Relaxed structures: F-43m SiGe(110) on Fd-3m Ge(110)

1 cell of SiGe(110) on 1 of Ge(110), with [1-10] along [1-10]; the film is strained by +2.3% and +2.3% in the plane and −1.2% along its normal. The learned potential PET-MAD placed the film on the substrate, for up to three pairs of terminations. DFT then relaxed up to 6 Å on each side of the interface, with the rest of the substrate held and the rest of the film rigid, and the same atoms of each slab alone.

The strained slab of F-43m SiGe(110) alone (Ge12H2Si12), relaxed in r2SCAN+rVV10:
26
Lattice="4.0008 0 0 0 5.658 0 0 0 35.84" pbc="T T F"
Ge 1.988 5.542 6.597
Si 3.989 1.038 7.317
Ge 3.99 2.923 8.717
Si 1.989 4.28 8.686
Ge 1.988 0.009 10.651
Si 3.988 1.404 10.65
Ge 3.986 2.848 12.596
Si 1.986 4.239 12.596
Ge 1.985 0.019 14.528
Si 3.986 1.41 14.528
Ge 3.986 2.848 16.46
Si 1.986 4.239 16.46
Ge 1.985 0.019 18.392
Si 3.986 1.41 18.392
Ge 3.986 2.848 20.324
Si 1.986 4.239 20.324
Ge 1.985 0.019 22.256
Si 3.986 1.41 22.256
Ge 3.99 2.847 24.186
Si 1.989 4.241 24.19
Ge 1.994 0.026 26.114
Si 3.994 1.405 26.118
Ge 3.995 2.885 27.99
Si 1.995 4.219 28.005
H 3.996 2.043 29.278
H 1.996 5.045 29.251
